Relaxed structures from a DFT study of these cases, among others:
- the reaction Ga* + F* + HNMe2(g) → Ga(NMe2)* + HF(g) at a top Ga atom (originally bonded to 5 F) on GaF3(01-12) at its fivefold site
- the reaction Ga(NMe2)* + 2 F* → Ga vacancy + GaF2(NMe2)(g) at a top Ga atom (originally bonded to 5 F) on GaF3(01-12) at its fivefold site
- the reaction Ga* + 3 F* → Ga vacancy + GaF3(g) at a top Ga atom (originally bonded to 5 F) on GaF3(01-12) at its fivefold site
- the reaction Ga* + 3 F* + HNMe2(g) → Ga vacancy + GaF2(NMe2)(g) + HF(g) at a top Ga atom (originally bonded to 5 F) on GaF3(01-12) at its fivefold site
- the vacancy left by removing a top Ga atom (originally bonded to 5 F) and 3 F on GaF3(01-12) at its fivefold site
- the etch reaction GaF3(s) + HNMe2(g) → GaF2(NMe2)(g) + HF(g) of bulk GaF3 (R-3c)
- gaseous GaF2(NMe2)
- the reaction Ga* + F* + Ga(NMe2)3(g) → Ga(NMe2)* + GaF(NMe2)2(g) at a top Ga atom (originally bonded to 5 F) on GaF3(01-12) at its fivefold site

They can include metastable forms and reference structures, such as a clean host or a free molecule. Learned potentials proposed many of the starting structures, and made any amorphous part.

A slab (C2F143Ga48H6N), relaxed in r2SCAN+rVV10 with the first 56 atoms held:
200
Lattice="14.2072 0 0 0.9766 14.1736 0 0 0 30" pbc="T T F"
F 6.819 0.623 6
F 13.922 0.623 6
F 3.511 4.167 6.001
F 10.614 4.166 6
F 7.306 7.71 6
F 14.411 7.71 6
F 3.999 11.253 6
F 11.103 11.253 6
F 2.131 0.551 7.268
F 9.235 0.551 7.268
F 4.355 1.89 7.332
F 11.459 1.89 7.331
F 5.927 4.095 7.269
F 13.031 4.095 7.268
F 1.047 5.433 7.332
F 8.151 5.433 7.331
F 2.62 7.638 7.269
F 9.723 7.638 7.268
F 4.843 8.977 7.332
F 11.947 8.977 7.331
F 6.415 11.182 7.269
F 13.519 11.181 7.269
F 1.536 12.52 7.332
F 8.639 12.52 7.331
Ga 0.254 0.226 7.605
Ga 7.357 0.226 7.605
Ga 4.05 3.77 7.606
Ga 11.153 3.77 7.605
Ga 0.742 7.313 7.606
Ga 7.846 7.313 7.605
Ga 4.538 10.857 7.606
Ga 11.642 10.857 7.605
Ga 3.792 0.278 8.02
Ga 10.896 0.278 8.02
Ga 0.484 3.821 8.02
Ga 7.588 3.821 8.02
Ga 4.28 7.365 8.02
Ga 11.384 7.365 8.02
Ga 0.973 10.908 8.02
Ga 8.076 10.908 8.02
F 7.137 2.047 8.249
F 14.241 2.047 8.249
F 2.252 3.317 8.225
F 9.355 3.317 8.225
F 3.829 5.591 8.25
F 10.933 5.591 8.249
F 6.048 6.86 8.226
F 13.151 6.86 8.225
F 7.626 9.134 8.249
F 14.729 9.134 8.25
F 2.74 10.403 8.226
F 9.844 10.403 8.225
F 4.318 12.678 8.249
F 11.421 12.678 8.249
F 6.536 13.947 8.225
F 13.639 13.947 8.225
F 4.572 3.437 9.463
F 11.671 3.444 9.464
F 1.201 7.039 9.546
F 8.374 6.991 9.459
F 5.075 10.534 9.457
F 12.169 10.539 9.47
F 1.75 14.064 9.468
F 8.857 14.078 9.467
F 3.413 0.872 9.712
F 10.527 0.877 9.713
F 7.215 4.421 9.71
F 14.324 4.398 9.718
F 3.922 7.973 9.706
F 11.038 7.984 9.71
F 7.706 11.517 9.71
F 14.749 11.555 9.674
F 6.264 7.985 10.843
F 2.955 11.525 10.786
F 5.768 0.882 10.857
F 12.88 0.867 10.879
F 1.012 2.218 10.903
F 8.119 2.241 10.878
F 2.462 4.404 10.864
F 9.565 4.427 10.857
F 4.839 5.773 10.864
F 11.914 5.789 10.865
F 1.49 9.319 10.881
F 8.608 9.342 10.863
F 10.057 11.536 10.869
F 5.301 12.869 10.88
F 12.407 12.878 10.878
F 13.38 8.001 10.99
Ga 0.476 0.451 11.219
Ga 7.573 0.469 11.218
Ga 4.269 4.011 11.213
Ga 11.373 4.017 11.216
Ga 8.061 7.56 11.207
Ga 4.751 11.093 11.205
Ga 11.857 11.101 11.22
Ga 0.969 7.551 11.414
Ga 1.2 11.093 11.359
Ga 4.029 0.47 11.478
Ga 11.125 0.477 11.485
Ga 0.718 4.005 11.494
Ga 7.823 4.02 11.478
Ga 4.527 7.553 11.471
Ga 11.62 7.567 11.477
Ga 8.311 11.107 11.477
F 2.222 0.032 11.829
F 9.319 0.052 11.833
F 3.741 2.291 11.843
F 10.835 2.3 11.84
F 6.016 3.586 11.824
F 13.11 3.568 11.82
F 7.529 5.849 11.837
F 2.757 7.079 11.813
F 9.804 7.146 11.804
F 4.216 9.395 11.824
F 11.311 9.41 11.842
F 6.498 10.693 11.832
F 13.62 10.717 11.849
F 8.016 12.935 11.843
F 0.409 5.802 11.885
F 0.947 12.901 11.853
F 0.087 1 13.026
F 7.187 1.101 12.991
F 3.896 4.633 12.984
F 10.991 4.64 12.984
F 7.706 8.209 12.97
F 4.354 11.741 12.987
F 11.527 11.774 12.994
F 1.854 10.759 13.081
F 4.558 0.112 13.242
F 1.25 3.591 13.241
F 8.362 3.667 13.232
F 5.091 7.233 13.216
F 12.085 7.206 13.225
F 0.799 8.099 13.196
F 8.868 10.78 13.232
F 11.663 0.145 13.251
F 2.434 0.889 14.431
F 9.561 1.042 14.424
F 6.27 4.514 14.443
F 13.366 4.559 14.4
F 10.065 8.142 14.448
F 5.359 9.558 14.412
F 12.461 9.583 14.437
F 6.778 11.693 14.411
F 4.816 2.414 14.48
F 11.954 2.451 14.515
F 1.601 5.888 14.461
F 8.668 5.981 14.451
F 3.021 8.128 14.51
F 9.139 13.086 14.503
F 13.921 11.739 14.634
Ga 0.636 0.705 14.733
Ga 7.759 0.705 14.681
Ga 4.46 4.228 14.672
Ga 11.575 4.27 14.68
Ga 8.276 7.783 14.656
Ga 4.988 11.324 14.657
Ga 12.05 11.339 14.683
Ga 1.515 11.188 14.814
F 1.956 13.001 14.903
Ga 4.264 0.657 15.091
Ga 11.336 0.711 15.093
Ga 0.967 4.234 15.078
Ga 8.08 4.227 15.084
Ga 4.785 7.787 15.079
Ga 11.873 7.779 15.071
Ga 8.556 11.308 15.091
F 13.643 7.308 15.23
Ga 1.316 7.623 15.249
F 6.644 7.31 15.33
F 6.115 0.251 15.389
F 13.196 0.272 15.428
F 7.619 2.37 15.45
F 2.838 3.78 15.415
F 9.929 3.783 15.365
F 4.374 5.919 15.402
F 8.09 9.465 15.411
F 3.285 10.89 15.378
F 10.408 10.89 15.384
F 11.899 13.006 15.44
F 0.545 2.359 15.469
F 11.382 5.925 15.454
F 0.919 9.648 15.471
F 4.808 12.963 15.457
F 3.831 1.189 16.69
F 10.954 1.204 16.718
F 0.465 4.658 16.694
F 7.72 4.798 16.688
F 4.645 8.437 16.692
F 11.513 8.414 16.658
F 8.167 11.862 16.695
H 3.132 6.155 17.137
N 1.544 7.54 17.067
H 14.007 8.693 17.402
C 2.428 6.655 17.794
C 14.662 7.99 17.912
H 1.854 5.879 18.316
H 14.042 7.148 18.253
H 3.011 7.216 18.534
H 0.857 8.487 18.804

A slab (C2F143Ga48H6N), relaxed in r2SCAN+rVV10 with the first 56 atoms held:
200
Lattice="14.2072 0 0 0.9766 14.1736 0 0 0 30" pbc="T T F"
F 6.819 0.623 6
F 13.922 0.623 6
F 3.511 4.167 6.001
F 10.614 4.166 6
F 7.306 7.71 6
F 14.411 7.71 6
F 3.999 11.253 6
F 11.103 11.253 6
F 2.131 0.551 7.268
F 9.235 0.551 7.268
F 4.355 1.89 7.332
F 11.459 1.89 7.331
F 5.927 4.095 7.269
F 13.031 4.095 7.268
F 1.047 5.433 7.332
F 8.151 5.433 7.331
F 2.62 7.638 7.269
F 9.723 7.638 7.268
F 4.843 8.977 7.332
F 11.947 8.977 7.331
F 6.415 11.182 7.269
F 13.519 11.181 7.269
F 1.536 12.52 7.332
F 8.639 12.52 7.331
Ga 0.254 0.226 7.605
Ga 7.357 0.226 7.605
Ga 4.05 3.77 7.606
Ga 11.153 3.77 7.605
Ga 0.742 7.313 7.606
Ga 7.846 7.313 7.605
Ga 4.538 10.857 7.606
Ga 11.642 10.857 7.605
Ga 3.792 0.278 8.02
Ga 10.896 0.278 8.02
Ga 0.484 3.821 8.02
Ga 7.588 3.821 8.02
Ga 4.28 7.365 8.02
Ga 11.384 7.365 8.02
Ga 0.973 10.908 8.02
Ga 8.076 10.908 8.02
F 7.137 2.047 8.249
F 14.241 2.047 8.249
F 2.252 3.317 8.225
F 9.355 3.317 8.225
F 3.829 5.591 8.25
F 10.933 5.591 8.249
F 6.048 6.86 8.226
F 13.151 6.86 8.225
F 7.626 9.134 8.249
F 14.729 9.134 8.25
F 2.74 10.403 8.226
F 9.844 10.403 8.225
F 4.318 12.678 8.249
F 11.421 12.678 8.249
F 6.536 13.947 8.225
F 13.639 13.947 8.225
F 4.571 3.443 9.466
F 11.68 3.444 9.459
F 1.225 7.027 9.522
F 8.374 6.987 9.459
F 5.065 10.528 9.46
F 12.162 10.534 9.464
F 1.756 14.076 9.459
F 8.856 14.075 9.464
F 3.42 0.879 9.71
F 10.514 0.882 9.706
F 7.212 4.424 9.708
F 14.335 4.401 9.724
F 3.915 7.966 9.71
F 11.028 7.98 9.708
F 7.697 11.514 9.707
F 14.794 11.505 9.706
F 12.869 0.89 10.847
F 9.567 4.429 10.843
F 2.949 11.512 10.833
F 10.045 11.521 10.847
F 5.771 0.882 10.858
F 1.024 2.241 10.889
F 8.118 2.241 10.868
F 2.465 4.416 10.887
F 4.836 5.775 10.87
F 11.914 5.79 10.858
F 6.263 7.972 10.852
F 1.498 9.318 10.935
F 8.603 9.332 10.862
F 5.297 12.867 10.868
F 12.394 12.877 10.865
F 13.382 7.99 10.965
Ga 0.468 0.468 11.205
Ga 7.573 0.466 11.215
Ga 4.272 4.006 11.219
Ga 11.375 4.014 11.205
Ga 8.064 7.553 11.205
Ga 4.747 11.091 11.209
Ga 11.849 11.101 11.213
Ga 0.975 7.543 11.344
Ga 4.027 0.465 11.477
Ga 11.128 0.477 11.471
Ga 0.723 4.006 11.516
Ga 7.828 4.015 11.471
Ga 4.525 7.551 11.474
Ga 11.619 7.566 11.47
Ga 1.2 11.103 11.461
Ga 8.306 11.103 11.473
F 2.217 0.045 11.82
F 9.319 0.057 11.829
F 3.745 2.293 11.846
F 10.833 2.304 11.827
F 6.023 3.588 11.825
F 13.112 3.589 11.835
F 7.535 5.843 11.837
F 2.749 7.089 11.829
F 9.805 7.142 11.813
F 4.229 9.381 11.84
F 11.306 9.398 11.835
F 6.498 10.682 11.822
F 13.594 10.696 11.83
F 0.907 12.936 11.818
F 8.016 12.931 11.84
F 0.416 5.815 11.876
F 0.092 1.1 12.969
F 7.212 1.103 12.989
F 3.916 4.641 12.991
F 10.984 4.649 12.968
F 7.701 8.195 12.973
F 4.383 11.73 12.978
F 11.455 11.747 12.976
F 4.584 0.109 13.225
F 11.647 0.119 13.226
F 8.374 3.665 13.224
F 5.06 7.218 13.237
F 12.094 7.207 13.222
F 0.765 8.066 13.157
F 1.781 10.816 13.194
F 8.842 10.755 13.23
F 1.24 3.673 13.293
F 2.501 1.018 14.405
F 11.947 2.423 14.433
F 6.295 4.562 14.436
F 8.697 5.972 14.45
F 6.752 11.651 14.44
F 13.834 11.738 14.386
F 2.083 13.07 14.437
F 9.581 1.007 14.504
F 4.903 2.416 14.46
F 13.351 4.549 14.498
F 10.069 8.148 14.474
F 5.353 9.522 14.501
F 12.413 9.546 14.485
F 9.126 13.062 14.477
Ga 0.692 0.677 14.641
Ga 11.559 4.227 14.649
F 1.603 5.953 14.611
F 3.025 8.15 14.63
Ga 7.773 0.688 14.678
Ga 4.497 4.215 14.669
Ga 8.281 7.768 14.652
Ga 4.947 11.317 14.666
Ga 12.048 11.345 14.656
Ga 1.222 7.754 15.024
Ga 1.429 11.351 15.017
Ga 4.282 0.671 15.074
Ga 11.403 0.67 15.088
Ga 8.09 4.216 15.076
Ga 4.818 7.735 15.098
Ga 11.852 7.757 15.068
Ga 8.546 11.295 15.085
Ga 0.988 4.2 15.182
F 13.632 7.222 15.241
F 13.245 0.185 15.315
F 6.665 7.258 15.328
F 0.84 9.59 15.251
F 6.134 0.232 15.382
F 7.616 2.368 15.43
F 2.893 3.728 15.392
F 9.931 3.748 15.365
F 11.356 5.896 15.427
F 8.092 9.439 15.422
F 3.297 10.875 15.367
F 10.405 10.886 15.373
F 4.8 12.99 15.43
F 0.529 2.28 15.462
F 4.348 5.888 15.452
F 11.888 13.003 15.456
F 3.912 1.221 16.685
F 11.124 1.257 16.706
H 0.68 4.478 16.654
F 7.746 4.788 16.686
F 11.6 8.268 16.723
F 8.183 11.839 16.7
F 1.107 11.884 16.656
F 4.714 8.25 16.771
N 1.324 7.782 17.069
H 14.248 6.213 17.308
H 2.99 9.036 17.31
H 1.415 9.794 17.624
C 2.01 8.889 17.749
C 0.622 6.995 17.775
H 2.116 8.661 18.809
H 0.589 7.104 18.857

A slab (C2F143Ga48H6N), relaxed in r2SCAN+rVV10 with the first 56 atoms held:
200
Lattice="14.2072 0 0 0.9766 14.1736 0 0 0 30" pbc="T T F"
F 6.819 0.623 6
F 13.922 0.623 6
F 3.511 4.167 6.001
F 10.614 4.166 6
F 7.306 7.71 6
F 14.411 7.71 6
F 3.999 11.253 6
F 11.103 11.253 6
F 2.131 0.551 7.268
F 9.235 0.551 7.268
F 4.355 1.89 7.332
F 11.459 1.89 7.331
F 5.927 4.095 7.269
F 13.031 4.095 7.268
F 1.047 5.433 7.332
F 8.151 5.433 7.331
F 2.62 7.638 7.269
F 9.723 7.638 7.268
F 4.843 8.977 7.332
F 11.947 8.977 7.331
F 6.415 11.182 7.269
F 13.519 11.181 7.269
F 1.536 12.52 7.332
F 8.639 12.52 7.331
Ga 0.254 0.226 7.605
Ga 7.357 0.226 7.605
Ga 4.05 3.77 7.606
Ga 11.153 3.77 7.605
Ga 0.742 7.313 7.606
Ga 7.846 7.313 7.605
Ga 4.538 10.857 7.606
Ga 11.642 10.857 7.605
Ga 3.792 0.278 8.02
Ga 10.896 0.278 8.02
Ga 0.484 3.821 8.02
Ga 7.588 3.821 8.02
Ga 4.28 7.365 8.02
Ga 11.384 7.365 8.02
Ga 0.973 10.908 8.02
Ga 8.076 10.908 8.02
F 7.137 2.047 8.249
F 14.241 2.047 8.249
F 2.252 3.317 8.225
F 9.355 3.317 8.225
F 3.829 5.591 8.25
F 10.933 5.591 8.249
F 6.048 6.86 8.226
F 13.151 6.86 8.225
F 7.626 9.134 8.249
F 14.729 9.134 8.25
F 2.74 10.403 8.226
F 9.844 10.403 8.225
F 4.318 12.678 8.249
F 11.421 12.678 8.249
F 6.536 13.947 8.225
F 13.639 13.947 8.225
F 11.691 3.422 9.447
F 4.572 3.442 9.463
F 1.24 7.024 9.517
F 8.337 7.016 9.482
F 5.059 10.533 9.464
F 12.169 10.542 9.461
F 1.751 14.073 9.462
F 8.855 14.075 9.462
F 3.411 0.879 9.709
F 10.513 0.872 9.71
F 7.208 4.423 9.705
F 14.34 4.393 9.727
F 3.925 7.964 9.717
F 11.036 8.005 9.69
F 7.7 11.504 9.711
F 14.794 11.5 9.709
F 9.575 4.407 10.819
F 11.951 5.768 10.814
F 2.941 11.512 10.837
F 5.76 0.889 10.851
F 12.862 0.881 10.856
F 1.023 2.235 10.894
F 8.119 2.24 10.858
F 2.466 4.414 10.888
F 4.83 5.785 10.875
F 6.267 7.987 10.899
F 13.392 7.976 10.918
F 8.616 9.33 10.921
F 10.049 11.517 10.861
F 5.287 12.872 10.875
F 12.385 12.867 10.891
F 1.496 9.315 10.958
Ga 0.463 0.465 11.208
Ga 7.564 0.473 11.21
Ga 4.277 4.012 11.21
Ga 11.381 4.007 11.182
Ga 4.741 11.094 11.214
Ga 11.85 11.089 11.213
Ga 0.972 7.536 11.335
Ga 8.066 7.552 11.277
Ga 11.627 7.54 11.429
Ga 4.02 0.472 11.476
Ga 11.118 0.472 11.477
Ga 0.729 3.999 11.524
Ga 7.834 4.015 11.463
Ga 4.528 7.56 11.491
Ga 1.197 11.104 11.466
Ga 8.299 11.108 11.48
F 9.836 7.036 11.7
F 2.211 0.048 11.826
F 9.307 0.061 11.835
F 3.741 2.3 11.844
F 10.837 2.301 11.828
F 6.023 3.58 11.818
F 13.115 3.582 11.836
F 7.523 5.822 11.842
F 2.741 7.109 11.849
F 11.359 9.373 11.816
F 6.487 10.692 11.829
F 13.596 10.696 11.839
F 0.903 12.937 11.828
F 8.002 12.945 11.825
F 0.422 5.81 11.872
F 4.217 9.391 11.852
F 10.999 4.657 12.942
F 0.079 1.099 12.978
F 7.194 1.135 12.976
F 3.915 4.659 12.978
F 4.345 11.74 12.982
F 11.446 11.683 13.008
F 7.753 8.119 13.055
F 4.568 0.119 13.231
F 11.626 0.093 13.234
F 8.414 3.676 13.21
F 12.203 7.163 13.162
F 0.674 8.064 13.161
F 1.748 10.826 13.216
F 8.827 10.841 13.241
F 1.234 3.654 13.304
F 5.084 7.24 13.251
F 10.13 8.326 13.845
F 2.481 1.028 14.401
F 4.899 2.431 14.44
F 11.966 2.399 14.377
F 6.336 4.574 14.37
F 8.788 6.012 14.443
F 6.696 11.72 14.397
F 13.773 11.676 14.42
F 9.574 1.047 14.49
F 13.356 4.521 14.511
F 1.451 5.958 14.538
F 2.042 13.074 14.481
F 9.103 13.134 14.472
Ga 4.54 4.228 14.633
Ga 11.566 4.187 14.609
F 3.012 8.059 14.601
F 5.335 9.569 14.564
Ga 0.675 0.692 14.651
Ga 7.756 0.759 14.672
Ga 4.903 11.358 14.676
Ga 11.978 11.381 14.718
Ga 8.524 7.842 14.785
Ga 11.602 7.719 14.902
F 12.248 9.549 14.892
Ga 8.123 4.285 15.044
Ga 1.148 7.746 14.988
Ga 1.397 11.344 15.04
Ga 4.267 0.692 15.073
Ga 11.387 0.69 15.082
Ga 4.876 7.767 15.103
Ga 8.474 11.395 15.08
Ga 0.973 4.2 15.205
F 13.229 0.203 15.329
F 0.835 9.569 15.27
F 6.12 0.289 15.386
F 7.618 2.429 15.424
F 9.95 3.744 15.355
F 2.913 3.815 15.382
F 4.464 5.882 15.447
F 11.386 5.87 15.361
F 6.767 7.396 15.356
F 13.397 7.44 15.44
F 8.136 9.55 15.391
F 3.261 10.897 15.385
F 0.538 2.29 15.501
F 10.326 11.02 15.451
F 4.765 13.025 15.454
F 11.879 13.047 15.498
F 10.092 7.829 16.096
F 3.887 1.279 16.671
F 11.123 1.327 16.686
H 0.698 4.552 16.673
F 7.752 4.833 16.656
F 1.039 11.83 16.687
F 8.056 11.954 16.681
H 2.842 6.109 16.79
F 4.558 8.181 16.785
N 1.461 7.598 16.966
C 2.319 6.794 17.441
H 13.917 8.505 17.656
H 1.135 9.544 17.679
C 0.778 8.531 17.864
H 2.54 6.777 18.505
H 0.965 8.254 18.901
